Relaxed structures from a DFT study of these cases:
- tricarbonyl(trimethylenemethane)ruthenium adsorbed on a full inhibitor layer of N,N-dimethylaniline (bound by PhNMe2 → C8H10N* + ½ H2; 1.9 per nm²) on bare Ru(0001)
- the reaction Ru(tmm)(CO)3 → Ru(tmm)(CO)2* + CO* (Ru(tmm)(CO)3 = tricarbonyl(trimethylenemethane)ruthenium) at a full inhibitor layer of N,N-dimethylaniline (bound by PhNMe2 → C8H10N* + ½ H2; 1.9 per nm²) on bare Ru(0001)
- the reaction Ru(tmm)(CO)3 → C7H5O3Ru* + H* (by C-H scission; Ru(tmm)(CO)3 = tricarbonyl(trimethylenemethane)ruthenium) at a full inhibitor layer of N,N-dimethylaniline (bound by PhNMe2 → C8H10N* + ½ H2; 1.9 per nm²) on bare Ru(0001)
- tricarbonyl(trimethylenemethane)ruthenium adsorbed on a full inhibitor layer of N,N-dimethylaniline (bound by PhNMe2 → C8H10N* + ½ H2; 1.9 per nm²), less one molecule per cell, on bare Ru(0001)
- the reaction Ru(tmm)(CO)3 → Ru(tmm)(CO)2* + CO* (Ru(tmm)(CO)3 = tricarbonyl(trimethylenemethane)ruthenium) at a full inhibitor layer of N,N-dimethylaniline (bound by PhNMe2 → C8H10N* + ½ H2; 1.9 per nm²), less one molecule per cell, on bare Ru(0001)

They can include metastable forms and reference structures, such as a clean host or a free molecule. Learned potentials proposed many of the starting structures, and made any amorphous part.

A slab (C31H36N3O3Ru101), relaxed in r2SCAN+rVV10 with the first 50 atoms held:
174
Lattice="13.485 0 0 -6.7425 11.6784 0 0 0 27.5" pbc="T T F"
Ru 0 1.557 6
Ru 2.697 1.557 6
Ru 5.394 1.557 6
Ru 8.091 1.557 6
Ru 10.788 1.557 6
Ru -1.349 3.893 6
Ru 1.348 3.893 6
Ru 4.045 3.893 6
Ru 6.742 3.893 6
Ru 9.439 3.893 6
Ru -2.697 6.229 6
Ru 0 6.229 6
Ru 2.697 6.229 6
Ru 5.394 6.229 6
Ru 8.091 6.229 6
Ru -4.046 8.564 6
Ru -1.349 8.564 6
Ru 1.348 8.564 6
Ru 4.045 8.564 6
Ru 6.742 8.564 6
Ru -5.394 10.9 6
Ru -2.697 10.9 6
Ru 0 10.9 6
Ru 2.697 10.9 6
Ru 5.394 10.9 6
Ru 1.348 0.779 8.126
Ru 4.045 0.779 8.126
Ru 6.742 0.779 8.126
Ru 9.439 0.779 8.126
Ru 12.136 0.779 8.126
Ru 0 3.114 8.126
Ru 2.697 3.114 8.126
Ru 5.394 3.114 8.126
Ru 8.091 3.114 8.126
Ru 10.788 3.114 8.126
Ru -1.349 5.45 8.126
Ru 1.348 5.45 8.126
Ru 4.045 5.45 8.126
Ru 6.742 5.45 8.126
Ru 9.439 5.45 8.126
Ru -2.697 7.786 8.126
Ru 0 7.786 8.126
Ru 2.697 7.786 8.126
Ru 5.394 7.786 8.126
Ru 8.091 7.786 8.126
Ru -4.046 10.121 8.126
Ru -1.349 10.121 8.126
Ru 1.348 10.121 8.126
Ru 4.045 10.121 8.126
Ru 6.742 10.121 8.126
Ru 8.094 1.535 10.23
Ru -0.004 1.559 10.224
Ru 2.707 1.573 10.236
Ru 5.403 1.566 10.24
Ru 10.788 1.557 10.246
Ru 1.337 3.9 10.245
Ru 6.743 3.903 10.245
Ru 9.435 3.874 10.22
Ru -2.67 6.244 10.232
Ru 2.696 6.228 10.249
Ru 5.404 6.23 10.223
Ru 8.07 6.235 10.232
Ru -1.338 8.569 10.236
Ru 1.345 8.57 10.249
Ru 4.05 8.559 10.244
Ru -0.003 10.897 10.242
Ru -1.358 3.886 10.255
Ru 4.046 3.887 10.263
Ru 0.012 6.231 10.255
Ru 6.748 8.549 10.283
Ru -4.041 8.564 10.252
Ru -5.387 10.897 10.258
Ru -2.702 10.894 10.262
Ru 2.703 10.886 10.263
Ru 5.4 10.899 10.255
Ru 1.316 0.781 12.295
Ru 4.09 0.773 12.323
Ru 6.727 0.786 12.264
Ru 9.441 0.776 12.277
Ru 12.108 0.791 12.285
Ru 8.067 3.048 12.348
Ru 5.402 3.128 12.281
Ru 10.744 3.11 12.343
Ru 1.359 5.448 12.285
Ru 9.488 5.443 12.262
Ru -1.352 5.478 12.271
Ru 4.103 5.454 12.27
Ru -2.717 7.798 12.331
Ru 2.714 7.754 12.308
Ru -1.323 10.14 12.272
Ru 4.107 10.127 12.323
Ru 6.777 10.114 12.28
Ru -0.054 3.129 12.386
Ru 2.724 3.186 12.38
Ru 6.746 5.423 12.354
Ru 0.013 7.752 12.426
Ru 5.399 7.807 12.364
Ru 8.136 7.774 12.373
Ru -4.031 10.184 12.357
Ru 1.324 10.172 12.398
C 8.869 5.707 14.335
C 1.082 1.038 14.43
C 2.445 1.469 14.37
C 0.037 2.058 14.429
C 10.108 3.483 14.417
C 1.753 3.84 14.435
C 10.081 4.944 14.365
C 7.559 5.052 14.373
C -3.245 7.704 14.389
C 5.202 8.509 14.374
C 2.805 9.131 14.415
C -3.559 10.799 14.365
N 3.535 0.55 14.458
C 8.799 2.845 14.467
C 2.786 2.864 14.494
C 0.354 3.451 14.489
C 7.592 3.594 14.458
N 8.874 7.153 14.484
C 1.044 7.384 14.494
C 2.46 7.743 14.462
C 0.028 8.372 14.542
N 4.165 9.569 14.46
C 0.41 9.763 14.479
C 1.782 10.149 14.499
H -2.48 5.43 14.661
H 6.129 8.989 14.695
H -2.647 10.283 14.669
H -0.943 1.741 14.775
H 8.754 1.814 14.807
H 6.682 3.103 14.79
H 2.027 4.835 14.773
H -3.29 8.681 14.848
H -0.307 10.5 14.815
H 0.852 0.074 14.865
H 3.746 3.156 14.886
H -0.358 4.143 14.928
H 0.794 6.403 14.881
H 3.168 7.037 14.878
H 2.036 11.13 14.873
H 6.777 5.536 14.954
H -2.561 7.11 15.008
H -0.929 8.128 14.98
H 10.876 3.054 15.063
H 4.994 7.693 15.081
H -4.343 10.542 15.094
H 5.01 1.786 15.345
H 5.51 10.886 15.334
H 3.859 11.482 15.329
C 4.485 0.854 15.54
C 4.47 10.593 15.472
H 5.226 0.062 15.574
C 8.2 7.62 15.709
H 8.16 8.708 15.679
H 7.184 7.238 15.768
H 3.967 0.907 16.507
O 4.812 4.771 16.462
H 4.327 10.188 16.481
H 8.769 7.3 16.59
O 7.429 0.799 16.835
C 5.577 4.23 17.122
C 7.175 1.788 17.354
O 9.339 4.846 17.54
C 8.368 4.304 17.807
Ru 6.779 3.375 18.34
H 4.234 2.954 19.568
H 5.229 1.416 19.722
C 5.21 2.498 19.679
H 5.282 5.148 20.011
C 6.234 4.641 20.111
C 7.536 2.621 20.31
C 6.243 3.231 20.344
H 7.606 1.541 20.369
H 7.054 5.238 20.491
H 8.383 3.175 20.694

A slab (C31H36N3O3Ru101), relaxed in r2SCAN+rVV10 with the first 50 atoms held:
174
Lattice="13.485 0 0 -6.7425 11.6784 0 0 0 27.5" pbc="T T F"
Ru 0 1.557 6
Ru 2.697 1.557 6
Ru 5.394 1.557 6
Ru 8.091 1.557 6
Ru 10.788 1.557 6
Ru -1.349 3.893 6
Ru 1.348 3.893 6
Ru 4.045 3.893 6
Ru 6.742 3.893 6
Ru 9.439 3.893 6
Ru -2.697 6.229 6
Ru 0 6.229 6
Ru 2.697 6.229 6
Ru 5.394 6.229 6
Ru 8.091 6.229 6
Ru -4.046 8.564 6
Ru -1.349 8.564 6
Ru 1.348 8.564 6
Ru 4.045 8.564 6
Ru 6.742 8.564 6
Ru -5.394 10.9 6
Ru -2.697 10.9 6
Ru 0 10.9 6
Ru 2.697 10.9 6
Ru 5.394 10.9 6
Ru 1.348 0.779 8.126
Ru 4.045 0.779 8.126
Ru 6.742 0.779 8.126
Ru 9.439 0.779 8.126
Ru 12.136 0.779 8.126
Ru 0 3.114 8.126
Ru 2.697 3.114 8.126
Ru 5.394 3.114 8.126
Ru 8.091 3.114 8.126
Ru 10.788 3.114 8.126
Ru -1.349 5.45 8.126
Ru 1.348 5.45 8.126
Ru 4.045 5.45 8.126
Ru 6.742 5.45 8.126
Ru 9.439 5.45 8.126
Ru -2.697 7.786 8.126
Ru 0 7.786 8.126
Ru 2.697 7.786 8.126
Ru 5.394 7.786 8.126
Ru 8.091 7.786 8.126
Ru -4.046 10.121 8.126
Ru -1.349 10.121 8.126
Ru 1.348 10.121 8.126
Ru 4.045 10.121 8.126
Ru 6.742 10.121 8.126
Ru 8.093 1.536 10.23
Ru -0.004 1.559 10.224
Ru 2.707 1.573 10.236
Ru 5.404 1.567 10.24
Ru 10.789 1.556 10.244
Ru 1.338 3.901 10.246
Ru 6.744 3.904 10.244
Ru 9.435 3.874 10.221
Ru -2.671 6.244 10.232
Ru 2.695 6.227 10.249
Ru 5.403 6.231 10.221
Ru 8.07 6.235 10.232
Ru -1.338 8.569 10.238
Ru 1.345 8.57 10.248
Ru 4.05 8.56 10.245
Ru -0.003 10.897 10.242
Ru -1.358 3.886 10.255
Ru 4.046 3.887 10.263
Ru 0.013 6.23 10.255
Ru 6.748 8.549 10.284
Ru -4.041 8.565 10.253
Ru -5.386 10.897 10.258
Ru -2.702 10.894 10.262
Ru 2.702 10.886 10.265
Ru 5.4 10.899 10.255
Ru 1.318 0.781 12.294
Ru 4.091 0.776 12.321
Ru 6.729 0.785 12.264
Ru 9.44 0.777 12.277
Ru 12.109 0.792 12.285
Ru 8.067 3.047 12.348
Ru 5.403 3.129 12.281
Ru 10.744 3.109 12.341
Ru 1.361 5.448 12.288
Ru 9.487 5.443 12.265
Ru -1.354 5.476 12.271
Ru 4.104 5.455 12.27
Ru -2.716 7.797 12.331
Ru 2.717 7.753 12.307
Ru -1.325 10.141 12.273
Ru 4.104 10.13 12.322
Ru 6.778 10.114 12.282
Ru -0.052 3.129 12.385
Ru 2.726 3.187 12.381
Ru 6.745 5.424 12.353
Ru 0.012 7.754 12.415
Ru 5.4 7.81 12.365
Ru 8.136 7.775 12.372
Ru -4.028 10.184 12.358
Ru 1.325 10.172 12.397
C 8.862 5.71 14.335
C 1.098 1.037 14.431
C 2.46 1.472 14.381
C 0.049 2.053 14.426
C 10.097 3.481 14.412
C 1.756 3.84 14.434
C 10.073 4.944 14.369
C 7.549 5.057 14.373
C -3.246 7.705 14.388
C 5.214 8.535 14.369
C 2.809 9.129 14.409
C -3.542 10.803 14.364
N 3.551 0.555 14.457
C 8.784 2.846 14.464
C 2.794 2.869 14.496
C 0.359 3.447 14.488
C 7.581 3.599 14.46
N 8.872 7.158 14.482
C 1.075 7.357 14.486
C 2.483 7.735 14.459
C 0.043 8.328 14.538
N 4.164 9.582 14.457
C 0.406 9.724 14.48
C 1.771 10.132 14.498
H -2.485 5.427 14.658
H 6.136 9.031 14.68
H -2.628 10.287 14.667
H -0.931 1.73 14.768
H 8.734 1.818 14.812
H 6.672 3.111 14.8
H 2.029 4.834 14.774
H -3.287 8.683 14.846
H -0.324 10.446 14.824
H 0.869 0.07 14.862
H 3.753 3.171 14.885
H -0.355 4.136 14.929
H 0.836 6.371 14.864
H 3.201 7.039 14.874
H 2.009 11.113 14.882
H 6.767 5.536 14.958
H -2.565 7.11 15.009
H -0.909 8.068 14.976
H 10.869 3.044 15.05
H 5.023 7.723 15.086
H -4.322 10.546 15.098
H 5.49 10.923 15.325
H 3.826 11.485 15.336
H 4.951 1.83 15.411
H 5.322 0.121 15.462
C 4.515 0.842 15.531
C 4.457 10.608 15.47
C 8.199 7.635 15.702
H 8.146 8.721 15.658
H 7.188 7.242 15.774
H 4.03 0.759 16.512
H 4.33 10.196 16.478
O 4.916 4.6 16.622
H 8.779 7.343 16.588
O 7.453 0.651 16.922
H 8.559 5.125 17.045
H 9.509 3.568 17.224
C 5.677 4.065 17.292
C 7.224 1.618 17.494
C 8.788 4.256 17.648
Ru 6.957 3.247 18.455
H 7.298 6.031 18.972
C 8.631 4.321 19.066
H 9.511 2.364 19.379
C 7.54 5.129 19.52
C 5.696 2.583 19.734
C 8.78 3.072 19.747
O 4.965 2.194 20.524
H 7.296 5.132 20.575
H 8.561 3.025 20.807

A slab (C31H36N3O3Ru101), relaxed in r2SCAN+rVV10 with the first 50 atoms held:
174
Lattice="13.485 0 0 -6.7425 11.6784 0 0 0 27.5" pbc="T T F"
Ru 0 1.557 6
Ru 2.697 1.557 6
Ru 5.394 1.557 6
Ru 8.091 1.557 6
Ru 10.788 1.557 6
Ru -1.349 3.893 6
Ru 1.348 3.893 6
Ru 4.045 3.893 6
Ru 6.742 3.893 6
Ru 9.439 3.893 6
Ru -2.697 6.229 6
Ru 0 6.229 6
Ru 2.697 6.229 6
Ru 5.394 6.229 6
Ru 8.091 6.229 6
Ru -4.046 8.564 6
Ru -1.349 8.564 6
Ru 1.348 8.564 6
Ru 4.045 8.564 6
Ru 6.742 8.564 6
Ru -5.394 10.9 6
Ru -2.697 10.9 6
Ru 0 10.9 6
Ru 2.697 10.9 6
Ru 5.394 10.9 6
Ru 1.348 0.779 8.126
Ru 4.045 0.779 8.126
Ru 6.742 0.779 8.126
Ru 9.439 0.779 8.126
Ru 12.136 0.779 8.126
Ru 0 3.114 8.126
Ru 2.697 3.114 8.126
Ru 5.394 3.114 8.126
Ru 8.091 3.114 8.126
Ru 10.788 3.114 8.126
Ru -1.349 5.45 8.126
Ru 1.348 5.45 8.126
Ru 4.045 5.45 8.126
Ru 6.742 5.45 8.126
Ru 9.439 5.45 8.126
Ru -2.697 7.786 8.126
Ru 0 7.786 8.126
Ru 2.697 7.786 8.126
Ru 5.394 7.786 8.126
Ru 8.091 7.786 8.126
Ru -4.046 10.121 8.126
Ru -1.349 10.121 8.126
Ru 1.348 10.121 8.126
Ru 4.045 10.121 8.126
Ru 6.742 10.121 8.126
Ru -0.001 1.561 10.233
Ru 2.705 1.568 10.235
Ru 5.399 1.572 10.246
Ru 8.1 1.554 10.236
Ru 1.344 3.899 10.237
Ru 6.742 3.89 10.221
Ru 9.432 3.879 10.241
Ru -2.695 6.225 10.244
Ru -0.001 6.229 10.242
Ru 2.686 6.229 10.243
Ru 5.399 6.235 10.229
Ru 8.081 6.243 10.238
Ru -1.342 8.566 10.236
Ru 1.336 8.568 10.243
Ru 4.045 8.565 10.24
Ru 0.001 10.897 10.237
Ru 10.789 1.557 10.271
Ru -1.353 3.878 10.262
Ru 4.055 3.88 10.253
Ru -4.039 8.566 10.252
Ru 6.757 8.553 10.267
Ru -5.39 10.899 10.252
Ru -2.702 10.895 10.262
Ru 2.706 10.896 10.258
Ru 5.392 10.906 10.259
Ru 4.047 5.478 12.239
Ru 1.329 0.781 12.302
Ru 4.101 0.768 12.318
Ru 6.763 0.774 12.259
Ru 5.426 3.124 12.274
Ru -1.374 5.436 12.272
Ru 1.33 5.441 12.272
Ru 9.451 5.41 12.314
Ru -2.718 7.745 12.317
Ru 2.702 7.759 12.302
Ru 5.377 7.826 12.319
Ru -1.324 10.137 12.268
Ru 4.091 10.105 12.331
Ru 6.773 10.126 12.28
Ru 9.4 0.771 12.355
Ru 12.149 0.759 12.37
Ru 0.003 3.147 12.388
Ru 8.06 3.075 12.383
Ru 10.8 3.114 12.368
Ru 2.756 3.192 12.385
Ru 6.663 5.486 12.362
Ru -0.006 7.747 12.407
Ru 8.147 7.831 12.372
Ru -4.021 10.179 12.351
Ru 1.324 10.155 12.392
C 10.763 1.491 13.69
C 5.166 8.435 14.337
C 2.611 1.456 14.405
C 7.222 3.371 14.436
C 2.022 3.867 14.42
C 6.375 4.551 14.4
C 6.983 5.835 14.437
C 8.417 5.995 14.383
C -3.168 7.528 14.379
C 2.791 9.043 14.408
C -3.492 10.757 14.351
N 3.657 0.495 14.476
C 1.237 1.085 14.451
C 0.249 2.151 14.462
C 3.005 2.837 14.478
C 0.61 3.524 14.477
C 8.63 3.548 14.465
C 9.261 4.861 14.457
C 1.044 7.281 14.469
C 2.452 7.656 14.451
C 0.025 8.265 14.533
N 4.149 9.486 14.481
C 0.4 9.659 14.479
C 1.768 10.062 14.497
N 8.861 7.346 14.562
H 6.103 8.891 14.67
H -2.615 10.195 14.681
H 6.814 2.452 14.839
H 3.995 3.078 14.829
H 5.359 4.486 14.78
H 2.33 4.846 14.773
H 0.798 6.295 14.846
H 6.41 6.657 14.816
H -0.333 10.376 14.822
H 0.961 0.141 14.904
O 10.674 1.446 14.937
H -0.72 1.888 14.854
H 9.212 2.753 14.893
H -0.073 4.236 14.922
H 10.247 4.938 14.892
H -2.618 6.729 14.891
H 3.163 6.952 14.864
H -2.917 8.456 14.886
H 2.033 11.045 14.864
H 4.939 7.615 15.035
H -0.92 8.005 14.985
H -4.3 10.545 15.061
H 5.532 0.174 15.348
H 5.424 10.823 15.443
C 4.608 0.695 15.584
C 4.465 10.343 15.634
H 4.846 1.743 15.727
H 3.731 11.121 15.774
C 8.422 7.912 15.857
H -4.876 8.982 15.858
H 7.364 7.743 16.033
H 4.178 0.295 16.509
H 4.533 9.719 16.534
H 8.999 7.445 16.664
C -1.858 3.845 16.812
O -1.486 4.941 16.815
H 8.1 2.308 16.895
Ru 10.965 2.117 17.092
C 12.632 1.284 17.341
H 8.965 0.059 17.389
O 0.146 0.783 17.628
C 8.834 2.72 17.577
H 8.718 3.768 17.827
C 9.692 0.509 18.059
C 9.472 1.845 18.5
H 3.496 11.504 18.698
C 10.597 2.43 19.185
H 10.539 3.472 19.477
H 11.186 1.8 19.842

A slab (C31H36N3O3Ru101), relaxed in r2SCAN+rVV10 with the first 50 atoms held:
174
Lattice="13.485 0 0 -6.7425 11.6784 0 0 0 27.5" pbc="T T F"
Ru 0 1.557 6
Ru 2.697 1.557 6
Ru 5.394 1.557 6
Ru 8.091 1.557 6
Ru 10.788 1.557 6
Ru -1.349 3.893 6
Ru 1.348 3.893 6
Ru 4.045 3.893 6
Ru 6.742 3.893 6
Ru 9.439 3.893 6
Ru -2.697 6.229 6
Ru 0 6.229 6
Ru 2.697 6.229 6
Ru 5.394 6.229 6
Ru 8.091 6.229 6
Ru -4.046 8.564 6
Ru -1.349 8.564 6
Ru 1.348 8.564 6
Ru 4.045 8.564 6
Ru 6.742 8.564 6
Ru -5.394 10.9 6
Ru -2.697 10.9 6
Ru 0 10.9 6
Ru 2.697 10.9 6
Ru 5.394 10.9 6
Ru 1.348 0.779 8.126
Ru 4.045 0.779 8.126
Ru 6.742 0.779 8.126
Ru 9.439 0.779 8.126
Ru 12.136 0.779 8.126
Ru 0 3.114 8.126
Ru 2.697 3.114 8.126
Ru 5.394 3.114 8.126
Ru 8.091 3.114 8.126
Ru 10.788 3.114 8.126
Ru -1.349 5.45 8.126
Ru 1.348 5.45 8.126
Ru 4.045 5.45 8.126
Ru 6.742 5.45 8.126
Ru 9.439 5.45 8.126
Ru -2.697 7.786 8.126
Ru 0 7.786 8.126
Ru 2.697 7.786 8.126
Ru 5.394 7.786 8.126
Ru 8.091 7.786 8.126
Ru -4.046 10.121 8.126
Ru -1.349 10.121 8.126
Ru 1.348 10.121 8.126
Ru 4.045 10.121 8.126
Ru 6.742 10.121 8.126
Ru 8.09 1.538 10.222
Ru -0.013 1.582 10.223
Ru 2.714 1.583 10.221
Ru 10.788 1.563 10.247
Ru -1.363 3.887 10.245
Ru 6.727 3.903 10.226
Ru 9.443 3.865 10.226
Ru -2.674 6.231 10.233
Ru 2.712 6.243 10.239
Ru 5.402 6.235 10.225
Ru 8.075 6.23 10.231
Ru -4.041 8.544 10.235
Ru -1.345 8.566 10.223
Ru 1.339 8.566 10.248
Ru 4.052 8.566 10.249
Ru -5.393 10.87 10.221
Ru -0.011 10.894 10.238
Ru 5.381 1.57 10.251
Ru 1.363 3.866 10.28
Ru 4.036 3.881 10.251
Ru -0.008 6.231 10.263
Ru 6.749 8.544 10.285
Ru -2.702 10.905 10.254
Ru 2.711 10.889 10.262
Ru 5.402 10.908 10.262
Ru 1.356 0.721 12.246
Ru 6.712 0.783 12.246
Ru 9.423 0.782 12.265
Ru 12.176 0.773 12.342
Ru 8.039 3.046 12.301
Ru 5.372 3.076 12.292
Ru 6.77 5.421 12.336
Ru 9.48 5.411 12.264
Ru -1.344 5.468 12.287
Ru 1.364 5.455 12.269
Ru -2.717 7.75 12.317
Ru 2.667 7.8 12.3
Ru -3.994 10.119 12.292
Ru -1.336 10.134 12.266
Ru 4.093 10.138 12.345
Ru 6.793 10.101 12.278
Ru 4.042 0.787 12.351
Ru -0.031 3.12 12.364
Ru 10.724 3.099 12.373
Ru 3.988 5.421 12.35
Ru -0.014 7.773 12.44
Ru 5.375 7.843 12.38
Ru 8.145 7.758 12.371
Ru 1.334 10.187 12.363
Ru 2.704 3.195 12.597
H 5.35 6.209 13.255
C 2.886 4.922 14.009
H 1.797 5.352 14.05
C 0.751 0.126 14.311
C 1.949 0.914 14.305
C 8.803 5.673 14.335
C -3.464 10.581 14.298
N 3.286 0.357 14.411
C 12.92 0.758 14.396
C 1.9 2.354 14.446
C 8.489 2.825 14.432
C 9.839 3.369 14.42
C 7.356 3.669 14.405
C 9.948 4.825 14.392
C 7.449 5.117 14.378
C -3.187 7.582 14.382
C 2.242 7.896 14.411
C 5.059 8.474 14.384
C 2.696 9.241 14.366
C 0.366 10.076 14.439
C -0.592 2.188 14.482
C 0.578 2.962 14.488
N 8.904 7.112 14.485
C 0.803 7.647 14.513
C -0.123 8.717 14.521
C 1.768 10.337 14.454
N 4.076 9.571 14.552
H -2.456 10.251 14.568
H -5.937 10.742 14.551
H 6.405 3.231 14.695
H -2.585 5.222 14.723
H 8.353 1.811 14.797
H 5.995 8.869 14.78
H -0.284 10.881 14.76
H 2.126 11.308 14.771
H 12.158 0.236 14.946
H -1.475 2.654 14.866
H 0.5 3.948 14.915
H -2.51 6.932 14.946
H 2.909 7.166 14.859
H -3.155 8.542 14.874
H 6.729 5.643 14.994
H 0.493 6.72 14.976
H 4.783 7.608 15.002
H -1.097 8.557 14.958
H -4.149 10.146 15.039
H 10.491 2.871 15.132
H 2.597 2.736 15.177
H 4.3 1.899 15.449
H 5.273 4.55 15.432
C 3.13 4.753 15.442
H 4.993 0.288 15.607
C 4.06 0.846 15.568
H 7.194 7.307 15.712
C 8.237 7.599 15.706
H 8.284 8.686 15.727
C 4.255 10.256 15.858
H 3.799 11.244 15.861
C 4.399 4.44 16.053
H 5.317 10.345 16.073
H 1.123 5.195 16.228
H 3.504 0.683 16.499
C 2.1 4.79 16.472
H 8.732 7.199 16.598
H 3.796 9.648 16.642
H 4.44 3.605 16.749
H 2.041 3.931 17.138
Ru 3.613 6.175 17.156
C 5.14 7.287 17.456
C 2.35 7.558 17.535
O 6.007 7.976 17.786
O 1.541 8.345 17.766
C 3.676 5.361 18.851
O 3.675 4.875 19.892

A slab (C31H36N3O3Ru101), relaxed in r2SCAN+rVV10 with the first 50 atoms held:
174
Lattice="13.485 0 0 -6.7425 11.6784 0 0 0 27.5" pbc="T T F"
Ru 0 1.557 6
Ru 2.697 1.557 6
Ru 5.394 1.557 6
Ru 8.091 1.557 6
Ru 10.788 1.557 6
Ru -1.349 3.893 6
Ru 1.348 3.893 6
Ru 4.045 3.893 6
Ru 6.742 3.893 6
Ru 9.439 3.893 6
Ru -2.697 6.229 6
Ru 0 6.229 6
Ru 2.697 6.229 6
Ru 5.394 6.229 6
Ru 8.091 6.229 6
Ru -4.046 8.564 6
Ru -1.349 8.564 6
Ru 1.348 8.564 6
Ru 4.045 8.564 6
Ru 6.742 8.564 6
Ru -5.394 10.9 6
Ru -2.697 10.9 6
Ru 0 10.9 6
Ru 2.697 10.9 6
Ru 5.394 10.9 6
Ru 1.348 0.779 8.126
Ru 4.045 0.779 8.126
Ru 6.742 0.779 8.126
Ru 9.439 0.779 8.126
Ru 12.136 0.779 8.126
Ru 0 3.114 8.126
Ru 2.697 3.114 8.126
Ru 5.394 3.114 8.126
Ru 8.091 3.114 8.126
Ru 10.788 3.114 8.126
Ru -1.349 5.45 8.126
Ru 1.348 5.45 8.126
Ru 4.045 5.45 8.126
Ru 6.742 5.45 8.126
Ru 9.439 5.45 8.126
Ru -2.697 7.786 8.126
Ru 0 7.786 8.126
Ru 2.697 7.786 8.126
Ru 5.394 7.786 8.126
Ru 8.091 7.786 8.126
Ru -4.046 10.121 8.126
Ru -1.349 10.121 8.126
Ru 1.348 10.121 8.126
Ru 4.045 10.121 8.126
Ru 6.742 10.121 8.126
Ru 8.09 1.538 10.222
Ru -0.013 1.582 10.223
Ru 2.714 1.583 10.222
Ru 10.788 1.563 10.247
Ru -1.363 3.887 10.246
Ru 6.727 3.903 10.226
Ru 9.443 3.865 10.226
Ru -2.674 6.231 10.233
Ru 2.712 6.243 10.24
Ru 5.403 6.235 10.225
Ru 8.075 6.23 10.231
Ru -4.041 8.544 10.235
Ru -1.345 8.566 10.223
Ru 1.339 8.566 10.248
Ru 4.052 8.566 10.249
Ru -5.393 10.871 10.221
Ru -0.011 10.893 10.237
Ru 5.381 1.569 10.251
Ru 1.363 3.866 10.279
Ru 4.036 3.881 10.252
Ru -0.007 6.231 10.263
Ru 6.75 8.544 10.285
Ru -2.702 10.905 10.254
Ru 2.711 10.889 10.262
Ru 5.402 10.908 10.261
Ru 1.355 0.722 12.247
Ru 6.711 0.783 12.246
Ru 9.424 0.782 12.264
Ru 12.175 0.773 12.341
Ru 8.04 3.046 12.3
Ru 5.373 3.076 12.293
Ru 6.769 5.42 12.335
Ru 9.48 5.41 12.264
Ru -1.344 5.468 12.286
Ru 1.365 5.455 12.269
Ru -2.716 7.749 12.318
Ru 2.667 7.801 12.301
Ru -3.995 10.119 12.292
Ru -1.336 10.134 12.266
Ru 4.094 10.138 12.345
Ru 6.793 10.101 12.278
Ru 4.042 0.786 12.351
Ru -0.032 3.121 12.364
Ru 10.724 3.098 12.372
Ru 3.989 5.42 12.351
Ru -0.014 7.773 12.44
Ru 5.376 7.843 12.379
Ru 8.146 7.758 12.371
Ru 1.334 10.187 12.362
Ru 2.704 3.194 12.592
H 5.35 6.211 13.254
C 2.888 4.927 14.011
H 1.799 5.359 14.049
C 0.746 0.133 14.312
C 1.947 0.916 14.305
C 8.8 5.672 14.334
C -3.47 10.58 14.299
N 3.283 0.356 14.412
C 12.916 0.77 14.397
C 1.903 2.356 14.445
C 8.481 2.824 14.431
C 9.832 3.365 14.42
C 7.349 3.67 14.402
C 9.944 4.821 14.393
C 7.445 5.118 14.377
C -3.186 7.579 14.382
C 2.241 7.898 14.412
C 5.059 8.472 14.383
C 2.698 9.243 14.366
C 0.369 10.081 14.439
C -0.589 2.201 14.483
C 0.584 2.969 14.489
N 8.904 7.11 14.487
C 0.802 7.652 14.513
C -0.123 8.723 14.52
C 1.77 10.34 14.453
N 4.078 9.571 14.551
H -2.463 10.248 14.57
H -5.946 10.748 14.553
H 6.397 3.234 14.692
H -2.589 5.216 14.726
H 8.342 1.81 14.797
H 5.996 8.866 14.78
H -0.281 10.888 14.758
H 2.13 11.311 14.769
H 12.152 0.251 14.947
H -1.47 2.672 14.869
H 0.511 3.956 14.913
H -2.509 6.928 14.945
H 2.906 7.169 14.862
H -3.153 8.539 14.875
H 6.725 5.644 14.995
H 0.489 6.726 14.977
H 4.78 7.606 15.002
H -1.098 8.564 14.955
H -4.158 10.145 15.037
H 10.484 2.863 15.129
H 2.604 2.738 15.172
H 4.303 1.894 15.45
C 3.126 4.758 15.444
H 5.271 4.537 15.455
H 4.987 0.279 15.611
C 4.057 0.842 15.57
H 7.193 7.31 15.71
C 8.237 7.596 15.707
H 8.291 8.683 15.733
C 4.261 10.255 15.856
H 3.797 11.24 15.865
C 4.389 4.433 16.066
H 5.323 10.352 16.063
H 1.119 5.212 16.224
H 3.499 0.683 16.5
C 2.092 4.801 16.47
H 8.729 7.19 16.599
H 3.814 9.642 16.642
H 4.414 3.593 16.756
H 2.024 3.939 17.133
Ru 3.61 6.173 17.16
C 5.144 7.28 17.456
C 2.353 7.564 17.541
O 6.013 7.965 17.788
O 1.545 8.349 17.779
C 3.673 5.349 18.848
O 3.675 4.841 19.879
